Relaxed structures from a DFT study of interstitial C at the 1/2⟨110⟩ edge dislocation in Ir (Fm-3m)

They can include metastable forms and reference structures, such as a clean host or a free molecule. Learned potentials proposed many of the starting structures, and made any amorphous part.

The defect in the dipole's cell (CIr744), relaxed in PBEsol with the first 506 atoms held:
745
Lattice="42.242 0 0 0.0701 26.5451 2.3458 0 0 9.383" pbc="T T T"
Ir 19.674 1.133 0.743
Ir 2.668 1.22 0.73
Ir 16.853 1.278 0.72
Ir 5.489 1.352 0.706
Ir 8.315 1.439 0.677
Ir 11.181 1.449 0.669
Ir 14.026 1.4 0.69
Ir 28.224 7.383 0.734
Ir 30.926 7.353 0.733
Ir 33.63 7.372 0.733
Ir 36.332 7.435 0.734
Ir 25.526 7.457 0.736
Ir 39.026 7.532 0.736
Ir 22.84 7.565 0.741
Ir 41.702 7.654 0.747
Ir 25.286 0.861 0.784
Ir 22.484 0.992 0.763
Ir 20.177 7.7 0.76
Ir 2.107 7.796 0.775
Ir 17.555 7.863 0.803
Ir 4.707 7.96 0.83
Ir 7.276 8.044 0.896
Ir 9.841 8.022 0.949
Ir 12.414 8.031 0.931
Ir 14.977 8.009 0.867
Ir 6.8 3.602 1.431
Ir 9.733 3.622 1.377
Ir 12.665 3.618 1.392
Ir 26.747 3.003 1.547
Ir 23.969 3.109 1.533
Ir 21.181 3.238 1.515
Ir 40.616 3.198 1.523
Ir 1.162 3.329 1.503
Ir 18.383 3.382 1.49
Ir 3.962 3.468 1.474
Ir 15.565 3.534 1.456
Ir 26.924 9.634 1.507
Ir 29.598 9.582 1.502
Ir 32.273 9.576 1.502
Ir 34.949 9.616 1.505
Ir 24.257 9.728 1.515
Ir 37.622 9.698 1.511
Ir 40.283 9.813 1.522
Ir 0.686 9.95 1.541
Ir 21.604 9.854 1.529
Ir 21.813 16.566 1.547
Ir 18.97 10.005 1.554
Ir 3.313 10.1 1.57
Ir 5.931 10.223 1.606
Ir 13.737 10.248 1.623
Ir 16.351 10.158 1.589
Ir 8.541 10.271 1.633
Ir 11.137 10.272 1.638
Ir 19.172 16.71 1.567
Ir 3.149 16.787 1.577
Ir 16.514 16.827 1.579
Ir 5.818 16.881 1.584
Ir 8.494 16.936 1.588
Ir 11.169 16.945 1.59
Ir 13.844 16.908 1.586
Ir 8.284 5.759 2.011
Ir 11.192 5.761 1.983
Ir 14.15 5.728 2.069
Ir 17.116 5.632 2.23
Ir 5.264 5.703 2.182
Ir 30.916 5.138 2.314
Ir 25.435 5.249 2.306
Ir 28.178 5.171 2.312
Ir 36.393 5.227 2.308
Ir 39.138 5.327 2.3
Ir 22.684 5.359 2.296
Ir 41.892 5.447 2.288
Ir 19.923 5.49 2.277
Ir 2.424 5.579 2.26
Ir 28.289 11.823 2.272
Ir 25.635 11.898 2.285
Ir 22.99 12.017 2.301
Ir 41.544 12.115 2.315
Ir 20.355 12.164 2.323
Ir 1.937 12.261 2.339
Ir 23.235 18.714 2.306
Ir 20.597 18.867 2.339
Ir 21.048 25.434 2.341
Ir 4.221 25.648 2.309
Ir 18.241 25.573 2.321
Ir 7.017 25.749 2.291
Ir 15.44 25.696 2.301
Ir 9.823 25.798 2.282
Ir 12.638 25.779 2.285
Ir 17.726 12.317 2.352
Ir 4.569 12.395 2.368
Ir 15.094 12.433 2.383
Ir 7.204 12.476 2.398
Ir 9.835 12.503 2.415
Ir 12.462 12.49 2.409
Ir 17.926 18.993 2.353
Ir 4.428 19.056 2.357
Ir 7.128 19.131 2.358
Ir 15.235 19.091 2.356
Ir 9.832 19.166 2.358
Ir 12.534 19.152 2.358
Ir 23.864 25.29 2.364
Ir 6.901 1.404 3.036
Ir 12.611 1.437 3.022
Ir 9.741 1.451 3.015
Ir 23.885 0.924 3.119
Ir 21.08 1.062 3.099
Ir 1.263 1.153 3.086
Ir 18.266 1.205 3.077
Ir 4.078 1.289 3.065
Ir 15.44 1.345 3.052
Ir 26.874 7.415 3.08
Ir 29.575 7.362 3.079
Ir 32.278 7.357 3.079
Ir 34.981 7.399 3.079
Ir 24.181 7.507 3.083
Ir 37.68 7.48 3.08
Ir 21.505 7.63 3.094
Ir 40.367 7.59 3.086
Ir 0.788 7.722 3.104
Ir 18.86 7.777 3.123
Ir 3.413 7.877 3.145
Ir 24.372 14.179 3.08
Ir 21.742 14.33 3.109
Ir 0.554 14.429 3.126
Ir 19.109 14.479 3.132
Ir 3.196 14.561 3.144
Ir 16.465 14.604 3.149
Ir 19.435 21.139 3.143
Ir 2.979 21.211 3.135
Ir 5.723 21.307 3.128
Ir 13.938 21.339 3.125
Ir 16.682 21.254 3.132
Ir 8.463 21.368 3.123
Ir 11.2 21.38 3.123
Ir 16.264 7.949 3.179
Ir 5.994 8.019 3.209
Ir 13.695 8.034 3.247
Ir 5.849 14.661 3.157
Ir 8.505 14.715 3.168
Ir 11.159 14.723 3.171
Ir 13.813 14.687 3.163
Ir 22.2 21.005 3.166
Ir 8.557 8.041 3.273
Ir 11.129 8.018 3.297
Ir 8.262 3.624 3.741
Ir 11.193 3.619 3.722
Ir 19.783 3.308 3.849
Ir 2.56 3.398 3.836
Ir 5.374 3.54 3.803
Ir 16.979 3.456 3.82
Ir 14.134 3.597 3.773
Ir 28.261 9.602 3.85
Ir 30.936 9.573 3.847
Ir 33.611 9.59 3.849
Ir 25.36 3.052 3.886
Ir 22.576 3.172 3.871
Ir 42.009 3.262 3.859
Ir 25.59 9.676 3.856
Ir 36.286 9.652 3.853
Ir 22.928 9.787 3.867
Ir 38.954 9.752 3.861
Ir 20.285 9.927 3.886
Ir 41.608 9.879 3.876
Ir 2.001 10.024 3.9
Ir 17.659 10.085 3.916
Ir 4.623 10.17 3.934
Ir 23.126 16.487 3.878
Ir 20.495 16.641 3.904
Ir 1.818 16.728 3.917
Ir 4.482 16.838 3.927
Ir 17.845 16.773 3.92
Ir 7.156 16.914 3.933
Ir 9.832 16.946 3.935
Ir 12.507 16.933 3.934
Ir 15.18 16.873 3.929
Ir 20.944 23.258 3.926
Ir 18.154 23.39 3.906
Ir 4.286 23.459 3.897
Ir 7.058 23.548 3.886
Ir 15.374 23.501 3.892
Ir 9.83 23.593 3.882
Ir 12.601 23.575 3.884
Ir 15.043 10.213 3.953
Ir 7.238 10.257 3.968
Ir 9.84 10.274 3.984
Ir 12.435 10.265 3.979
Ir 9.744 5.763 4.33
Ir 6.777 5.737 4.43
Ir 12.648 5.752 4.35
Ir 15.676 5.691 4.517
Ir 24.061 5.301 4.647
Ir 37.765 5.274 4.65
Ir 21.305 5.423 4.634
Ir 40.514 5.385 4.641
Ir 1.031 5.513 4.623
Ir 3.833 5.646 4.58
Ir 18.526 5.561 4.604
Ir 26.962 11.855 4.624
Ir 24.311 11.953 4.638
Ir 5.619 25.703 4.646
Ir 14.04 25.745 4.637
Ir 8.418 25.781 4.63
Ir 11.232 25.798 4.628
Ir 29.547 5.148 4.66
Ir 26.807 5.205 4.655
Ir 40.225 12.045 4.651
Ir 21.671 12.089 4.657
Ir 0.62 12.187 4.672
Ir 19.04 12.241 4.683
Ir 3.253 12.332 4.699
Ir 5.886 12.443 4.729
Ir 16.41 12.382 4.713
Ir 13.778 12.468 4.744
Ir 21.922 18.794 4.672
Ir 19.265 18.933 4.693
Ir 3.081 19.006 4.701
Ir 16.582 19.046 4.701
Ir 5.777 19.098 4.703
Ir 13.885 19.127 4.703
Ir 8.48 19.154 4.704
Ir 11.183 19.165 4.704
Ir 22.454 25.363 4.698
Ir 19.644 25.504 4.677
Ir 2.823 25.587 4.665
Ir 16.84 25.638 4.656
Ir 8.52 12.495 4.755
Ir 11.148 12.501 4.761
Ir 19.675 1.132 5.434
Ir 2.668 1.22 5.422
Ir 16.853 1.279 5.411
Ir 5.489 1.353 5.398
Ir 8.315 1.439 5.369
Ir 11.181 1.449 5.36
Ir 14.027 1.4 5.381
Ir 28.224 7.383 5.425
Ir 30.926 7.353 5.424
Ir 33.63 7.372 5.425
Ir 36.332 7.435 5.425
Ir 25.526 7.457 5.427
Ir 39.026 7.532 5.428
Ir 22.84 7.565 5.433
Ir 41.702 7.653 5.439
Ir 25.687 14.118 5.41
Ir 23.057 14.252 5.441
Ir 25.286 0.861 5.475
Ir 22.484 0.992 5.455
Ir 20.177 7.7 5.451
Ir 2.107 7.796 5.467
Ir 17.555 7.863 5.494
Ir 4.706 7.96 5.521
Ir 20.427 14.406 5.467
Ir 1.874 14.498 5.481
Ir 17.789 14.546 5.487
Ir 4.521 14.617 5.497
Ir 7.177 14.694 5.509
Ir 9.832 14.725 5.517
Ir 12.485 14.711 5.514
Ir 15.139 14.652 5.502
Ir 20.814 21.075 5.497
Ir 18.057 21.2 5.483
Ir 4.352 21.263 5.477
Ir 7.094 21.343 5.471
Ir 15.309 21.3 5.474
Ir 9.832 21.38 5.468
Ir 12.568 21.366 5.469
Ir 7.276 8.044 5.588
Ir 9.841 8.022 5.641
Ir 12.414 8.031 5.622
Ir 14.977 8.009 5.559
Ir 15.564 3.534 6.148
Ir 6.8 3.602 6.122
Ir 9.733 3.622 6.068
Ir 12.665 3.618 6.084
Ir 26.747 3.003 6.238
Ir 23.969 3.109 6.225
Ir 21.181 3.238 6.207
Ir 40.616 3.198 6.214
Ir 1.162 3.329 6.194
Ir 18.384 3.381 6.181
Ir 3.962 3.468 6.166
Ir 26.924 9.634 6.198
Ir 29.598 9.582 6.194
Ir 32.273 9.576 6.193
Ir 34.949 9.616 6.197
Ir 24.257 9.728 6.206
Ir 37.622 9.698 6.203
Ir 40.283 9.813 6.213
Ir 0.686 9.95 6.232
Ir 21.604 9.854 6.221
Ir 18.97 10.005 6.245
Ir 21.813 16.566 6.238
Ir 2.897 23.403 6.249
Ir 16.763 23.449 6.244
Ir 5.673 23.508 6.236
Ir 13.988 23.544 6.232
Ir 8.444 23.577 6.229
Ir 11.215 23.592 6.228
Ir 3.313 10.1 6.262
Ir 5.931 10.223 6.298
Ir 13.737 10.248 6.314
Ir 16.351 10.158 6.28
Ir 8.541 10.271 6.324
Ir 11.137 10.272 6.33
Ir 19.172 16.71 6.259
Ir 3.149 16.787 6.269
Ir 16.514 16.827 6.271
Ir 5.818 16.881 6.276
Ir 8.494 16.936 6.28
Ir 11.169 16.945 6.281
Ir 13.844 16.908 6.277
Ir 22.343 23.187 6.283
Ir 19.548 23.326 6.261
Ir 8.284 5.759 6.702
Ir 11.192 5.761 6.675
Ir 14.15 5.728 6.76
Ir 17.116 5.632 6.922
Ir 5.264 5.703 6.873
Ir 30.916 5.138 7.006
Ir 25.435 5.249 6.998
Ir 28.178 5.17 7.004
Ir 36.393 5.227 7
Ir 39.138 5.327 6.992
Ir 22.684 5.359 6.987
Ir 41.892 5.447 6.98
Ir 19.923 5.49 6.968
Ir 2.424 5.579 6.952
Ir 28.289 11.823 6.963
Ir 25.635 11.898 6.976
Ir 22.99 12.017 6.993
Ir 41.544 12.115 7.006
Ir 20.355 12.164 7.015
Ir 1.936 12.261 7.031
Ir 17.726 12.317 7.043
Ir 23.235 18.714 6.997
Ir 20.597 18.867 7.031
Ir 17.926 18.993 7.044
Ir 4.428 19.056 7.048
Ir 7.128 19.131 7.049
Ir 15.235 19.091 7.048
Ir 9.832 19.166 7.05
Ir 12.534 19.152 7.049
Ir 21.048 25.434 7.033
Ir 4.221 25.648 7.001
Ir 18.241 25.573 7.013
Ir 7.017 25.749 6.983
Ir 15.441 25.696 6.992
Ir 9.823 25.798 6.973
Ir 12.638 25.779 6.977
Ir 4.569 12.395 7.059
Ir 15.094 12.433 7.075
Ir 7.204 12.476 7.089
Ir 9.835 12.503 7.106
Ir 12.462 12.49 7.101
Ir 23.864 25.29 7.055
Ir 15.44 1.345 7.743
Ir 6.901 1.405 7.728
Ir 12.611 1.437 7.714
Ir 9.741 1.451 7.706
Ir 23.885 0.924 7.811
Ir 21.08 1.062 7.791
Ir 1.264 1.153 7.778
Ir 18.266 1.205 7.769
Ir 4.078 1.289 7.756
Ir 26.874 7.415 7.772
Ir 29.575 7.362 7.77
Ir 32.278 7.357 7.77
Ir 34.981 7.399 7.771
Ir 24.181 7.507 7.775
Ir 37.68 7.48 7.772
Ir 21.505 7.63 7.786
Ir 40.367 7.59 7.777
Ir 0.788 7.722 7.796
Ir 18.86 7.777 7.815
Ir 3.413 7.877 7.837
Ir 24.372 14.179 7.771
Ir 21.742 14.33 7.801
Ir 0.554 14.429 7.817
Ir 19.109 14.479 7.824
Ir 3.196 14.561 7.835
Ir 16.465 14.604 7.841
Ir 5.849 14.661 7.849
Ir 19.435 21.139 7.835
Ir 2.979 21.211 7.827
Ir 5.723 21.307 7.819
Ir 13.938 21.339 7.817
Ir 16.682 21.254 7.824
Ir 8.463 21.368 7.815
Ir 11.2 21.38 7.814
Ir 16.264 7.949 7.87
Ir 5.994 8.019 7.9
Ir 13.695 8.034 7.938
Ir 8.505 14.715 7.86
Ir 11.159 14.723 7.863
Ir 13.813 14.687 7.855
Ir 22.2 21.005 7.857
Ir 8.558 8.041 7.964
Ir 11.129 8.018 7.988
Ir 8.262 3.625 8.433
Ir 11.194 3.619 8.413
Ir 19.783 3.308 8.541
Ir 2.56 3.398 8.527
Ir 5.374 3.54 8.494
Ir 16.979 3.456 8.511
Ir 14.134 3.597 8.465
Ir 28.261 9.602 8.542
Ir 30.935 9.573 8.539
Ir 33.611 9.59 8.54
Ir 25.59 9.676 8.547
Ir 36.286 9.652 8.545
Ir 25.359 3.052 8.578
Ir 22.576 3.172 8.562
Ir 42.009 3.262 8.551
Ir 22.928 9.787 8.558
Ir 38.954 9.752 8.553
Ir 20.285 9.927 8.577
Ir 41.608 9.879 8.567
Ir 2.001 10.024 8.591
Ir 17.659 10.085 8.608
Ir 4.623 10.17 8.625
Ir 15.043 10.213 8.644
Ir 23.126 16.487 8.569
Ir 20.495 16.641 8.596
Ir 1.818 16.728 8.609
Ir 4.482 16.838 8.619
Ir 17.845 16.773 8.612
Ir 7.156 16.914 8.624
Ir 9.832 16.946 8.627
Ir 12.507 16.933 8.625
Ir 15.18 16.873 8.62
Ir 20.944 23.258 8.617
Ir 18.154 23.39 8.598
Ir 4.286 23.459 8.588
Ir 7.058 23.548 8.577
Ir 15.374 23.501 8.583
Ir 9.83 23.593 8.574
Ir 12.601 23.575 8.575
Ir 7.238 10.257 8.659
Ir 9.84 10.274 8.675
Ir 12.435 10.265 8.671
Ir 9.744 5.764 9.022
Ir 12.648 5.752 9.041
Ir 6.776 5.737 9.122
Ir 15.676 5.691 9.209
Ir 26.807 5.205 9.347
Ir 24.061 5.301 9.339
Ir 37.765 5.274 9.342
Ir 21.305 5.423 9.326
Ir 40.515 5.385 9.332
Ir 1.031 5.513 9.315
Ir 3.833 5.646 9.271
Ir 18.526 5.561 9.295
Ir 26.962 11.855 9.315
Ir 24.311 11.953 9.33
Ir 40.225 12.045 9.342
Ir 21.671 12.089 9.349
Ir 16.84 25.638 9.348
Ir 5.619 25.703 9.337
Ir 14.04 25.745 9.329
Ir 8.418 25.781 9.322
Ir 11.232 25.798 9.319
Ir 29.547 5.148 9.351
Ir 0.62 12.187 9.363
Ir 19.04 12.241 9.374
Ir 3.253 12.332 9.39
Ir 5.886 12.443 9.421
Ir 16.41 12.382 9.404
Ir 8.52 12.495 9.446
Ir 13.777 12.468 9.436
Ir 21.922 18.794 9.363
Ir 19.265 18.933 9.385
Ir 3.081 19.006 9.393
Ir 16.582 19.046 9.392
Ir 5.777 19.098 9.395
Ir 13.885 19.127 9.395
Ir 8.48 19.154 9.395
Ir 11.183 19.165 9.395
Ir 22.454 25.363 9.389
Ir 19.644 25.504 9.369
Ir 2.823 25.587 9.356
Ir 11.148 12.501 9.452
Ir 25.687 14.118 10.101
Ir 23.057 14.252 10.132
Ir 20.427 14.406 10.159
Ir 1.874 14.498 10.172
Ir 17.789 14.546 10.179
Ir 4.521 14.617 10.188
Ir 7.177 14.694 10.201
Ir 9.832 14.725 10.209
Ir 12.485 14.711 10.206
Ir 15.139 14.652 10.194
Ir 20.814 21.075 10.189
Ir 18.057 21.2 10.175
Ir 4.352 21.263 10.168
Ir 7.094 21.343 10.162
Ir 15.309 21.3 10.166
Ir 9.832 21.38 10.16
Ir 12.568 21.366 10.161
Ir 2.897 23.403 10.941
Ir 16.763 23.449 10.936
Ir 5.673 23.508 10.928
Ir 13.988 23.544 10.924
Ir 8.444 23.577 10.92
Ir 11.215 23.592 10.92
Ir 22.343 23.187 10.975
Ir 19.548 23.326 10.952
Ir 42.11 1.093 0.747
Ir 30.891 0.693 0.795
Ir 33.699 0.7 0.771
Ir 28.076 0.769 0.793
Ir 36.506 0.831 0.765
Ir 39.308 0.963 0.755
Ir 29.522 2.932 1.549
Ir 32.29 2.907 1.543
Ir 35.054 2.967 1.534
Ir 37.835 3.083 1.53
Ir 29.658 16.231 1.474
Ir 32.253 16.232 1.472
Ir 27.051 16.284 1.494
Ir 34.855 16.263 1.496
Ir 24.436 16.411 1.52
Ir 37.474 16.379 1.519
Ir 40.098 16.523 1.545
Ir 0.493 16.662 1.565
Ir 33.51 18.445 2.235
Ir 28.394 18.455 2.222
Ir 30.952 18.467 2.184
Ir 33.651 5.151 2.31
Ir 30.943 11.789 2.27
Ir 33.599 11.804 2.277
Ir 36.254 11.875 2.287
Ir 38.903 11.981 2.297
Ir 25.829 18.549 2.268
Ir 36.081 18.516 2.27
Ir 38.678 18.687 2.312
Ir 41.319 18.82 2.337
Ir 35.269 25.106 2.345
Ir 38.079 25.27 2.344
Ir 40.882 25.403 2.334
Ir 1.432 25.528 2.324
Ir 1.741 18.948 2.352
Ir 32.303 24.987 2.4
Ir 29.492 25.08 2.403
Ir 26.656 25.177 2.39
Ir 29.636 14.016 3.037
Ir 32.263 14.008 3.034
Ir 29.479 0.729 3.147
Ir 32.306 0.678 3.129
Ir 26.677 0.818 3.136
Ir 35.096 0.761 3.114
Ir 37.908 0.896 3.104
Ir 40.709 1.027 3.097
Ir 27.003 14.067 3.056
Ir 34.894 14.051 3.06
Ir 37.53 14.152 3.084
Ir 40.162 14.287 3.104
Ir 37.061 20.822 3.124
Ir 39.784 20.97 3.125
Ir 0.254 21.096 3.133
Ir 24.988 20.869 3.214
Ir 27.872 20.779 3.356
Ir 30.735 20.719 3.471
Ir 33.818 20.745 3.591
Ir 28.356 16.249 3.828
Ir 30.961 16.231 3.82
Ir 33.548 16.244 3.83
Ir 30.911 2.906 3.891
Ir 33.672 2.933 3.884
Ir 28.135 2.967 3.895
Ir 36.44 3.02 3.876
Ir 39.224 3.14 3.871
Ir 25.744 16.34 3.852
Ir 36.163 16.312 3.855
Ir 38.782 16.455 3.88
Ir 41.412 16.595 3.902
Ir 35.463 22.913 3.923
Ir 38.216 23.094 3.921
Ir 40.995 23.227 3.912
Ir 1.522 23.346 3.904
Ir 29.381 22.901 4.044
Ir 26.516 22.985 3.989
Ir 23.726 23.118 3.951
Ir 32.206 22.834 4.12
Ir 32.237 18.569 4.546
Ir 29.615 11.795 4.617
Ir 32.271 11.791 4.617
Ir 34.927 11.834 4.628
Ir 37.581 11.922 4.637
Ir 29.675 18.434 4.552
Ir 27.117 18.49 4.585
Ir 34.793 18.457 4.596
Ir 24.54 18.631 4.636
Ir 37.363 18.617 4.633
Ir 32.283 5.132 4.659
Ir 35.019 5.181 4.654
Ir 39.991 18.756 4.672
Ir 0.405 18.886 4.692
Ir 33.815 25.018 4.68
Ir 28.064 25.125 4.743
Ir 25.256 25.232 4.723
Ir 36.659 25.196 4.693
Ir 39.488 25.338 4.682
Ir 42.278 25.465 4.675
Ir 30.909 25.052 4.769
Ir 39.309 0.963 5.447
Ir 42.11 1.092 5.438
Ir 28.319 14.033 5.391
Ir 30.946 13.997 5.377
Ir 33.577 14.026 5.389
Ir 36.214 14.091 5.418
Ir 38.846 14.218 5.44
Ir 30.906 0.673 5.478
Ir 33.701 0.711 5.47
Ir 28.075 0.771 5.491
Ir 36.505 0.826 5.453
Ir 41.479 14.358 5.46
Ir 35.701 20.764 5.472
Ir 23.583 20.935 5.528
Ir 38.429 20.906 5.469
Ir 41.142 21.033 5.477
Ir 1.628 21.155 5.476
Ir 26.407 20.813 5.611
Ir 29.339 20.731 5.776
Ir 32.256 20.777 5.981
Ir 29.531 2.924 6.236
Ir 32.29 2.907 6.236
Ir 35.055 2.968 6.228
Ir 37.832 3.079 6.219
Ir 29.659 16.233 6.166
Ir 32.243 16.219 6.162
Ir 27.051 16.285 6.184
Ir 34.854 16.265 6.183
Ir 24.436 16.411 6.212
Ir 37.469 16.387 6.212
Ir 40.094 16.527 6.238
Ir 34.027 22.809 6.244
Ir 0.492 16.662 6.256
Ir 27.941 22.926 6.345
Ir 25.124 23.048 6.312
Ir 36.828 23.032 6.28
Ir 39.616 23.163 6.258
Ir 0.141 23.286 6.252
Ir 30.755 22.875 6.441
Ir 33.494 18.411 6.914
Ir 28.395 18.45 6.911
Ir 30.952 18.511 6.888
Ir 33.651 5.149 7.001
Ir 30.942 11.786 6.961
Ir 33.6 11.804 6.967
Ir 36.255 11.873 6.978
Ir 38.903 11.981 6.99
Ir 25.83 18.55 6.959
Ir 36.056 18.552 6.965
Ir 38.671 18.687 7.002
Ir 41.315 18.823 7.028
Ir 1.741 18.946 7.042
Ir 35.233 25.112 7.039
Ir 38.089 25.271 7.032
Ir 40.884 25.403 7.026
Ir 1.432 25.528 7.016
Ir 32.416 24.978 7.058
Ir 29.465 25.085 7.111
Ir 26.666 25.172 7.077
Ir 29.635 14.013 7.729
Ir 32.261 13.999 7.725
Ir 34.895 14.049 7.747
Ir 27.003 14.068 7.747
Ir 29.5 0.706 7.826
Ir 32.297 0.674 7.821
Ir 26.672 0.82 7.829
Ir 35.101 0.759 7.805
Ir 37.908 0.897 7.797
Ir 40.71 1.028 7.789
Ir 37.53 14.156 7.774
Ir 40.163 14.284 7.795
Ir 34.309 20.678 7.819
Ir 37.073 20.844 7.796
Ir 39.79 20.969 7.815
Ir 0.268 21.095 7.821
Ir 24.991 20.87 7.906
Ir 27.827 20.77 8.023
Ir 30.762 20.768 8.217
Ir 28.355 16.249 8.519
Ir 30.955 16.222 8.509
Ir 33.546 16.228 8.517
Ir 25.744 16.341 8.544
Ir 36.164 16.313 8.541
Ir 30.908 2.908 8.583
Ir 33.67 2.926 8.576
Ir 28.144 2.956 8.581
Ir 36.442 3.02 8.57
Ir 39.224 3.14 8.562
Ir 38.783 16.455 8.571
Ir 41.413 16.594 8.592
Ir 32.58 22.717 8.595
Ir 35.405 22.949 8.628
Ir 23.727 23.118 8.642
Ir 38.229 23.093 8.607
Ir 41.004 23.224 8.6
Ir 1.522 23.348 8.596
Ir 29.296 22.894 8.73
Ir 26.515 22.991 8.678
Ir 29.677 18.444 9.239
Ir 32.235 18.495 9.224
Ir 32.284 5.132 9.349
Ir 35.017 5.179 9.344
Ir 29.615 11.795 9.309
Ir 32.271 11.792 9.309
Ir 34.927 11.832 9.319
Ir 37.581 11.924 9.328
Ir 34.781 18.438 9.283
Ir 27.116 18.491 9.28
Ir 24.539 18.63 9.328
Ir 37.366 18.626 9.328
Ir 39.993 18.754 9.365
Ir 0.405 18.887 9.382
Ir 30.969 24.965 9.407
Ir 33.805 25.027 9.406
Ir 28.057 25.128 9.444
Ir 25.253 25.234 9.412
Ir 36.68 25.192 9.38
Ir 39.487 25.337 9.375
Ir 42.279 25.466 9.367
Ir 28.319 14.032 10.082
Ir 30.949 14.003 10.071
Ir 33.578 14.019 10.082
Ir 36.212 14.093 10.108
Ir 38.845 14.222 10.132
Ir 35.769 20.694 10.125
Ir 41.479 14.356 10.151
Ir 23.58 20.935 10.219
Ir 38.462 20.901 10.161
Ir 41.163 21.033 10.163
Ir 1.63 21.155 10.17
Ir 26.386 20.816 10.306
Ir 29.233 20.738 10.431
Ir 32.198 20.735 10.56
Ir 0.136 23.288 10.946
C 34.066 20.955 11.021
Ir 33.891 22.95 11.049
Ir 36.847 23.01 10.956
Ir 25.121 23.052 11.006
Ir 39.614 23.161 10.95
Ir 30.727 22.844 11.078
Ir 27.919 22.94 11.059
